Relaxed surfaces of Th3TlC2 (P63/mmc)

Miller indices refer to the conventional cell with roughly a = 3.7 Å, c = 22.6 Å. A slab's termination, or an adsorbate's site, needn't be the most stable one. Unless it was free, the lattice is the bulk crystal's, which may come from another functional.

A (0001) slab (4 C, 6 Th and 2 Tl atoms), relaxed in PBEsol with the first 6 atoms held:
12
Lattice="3.7186 0 0 -1.8593 3.2204 0 0 0 35.5789" pbc="T T F"
C 0 2.147 12.393
Th 1.859 1.073 13.669
Tl 0 0 16.416
Th 1.859 1.073 19.163
C 0 2.147 20.439
Th 0 0 22.092
Th 0 2.147 7.862
C 1.859 1.073 9.077
Th 0 0 10.747
C 1.859 1.073 23.749
Th 0 2.147 25.019
Tl 0 0 27.734
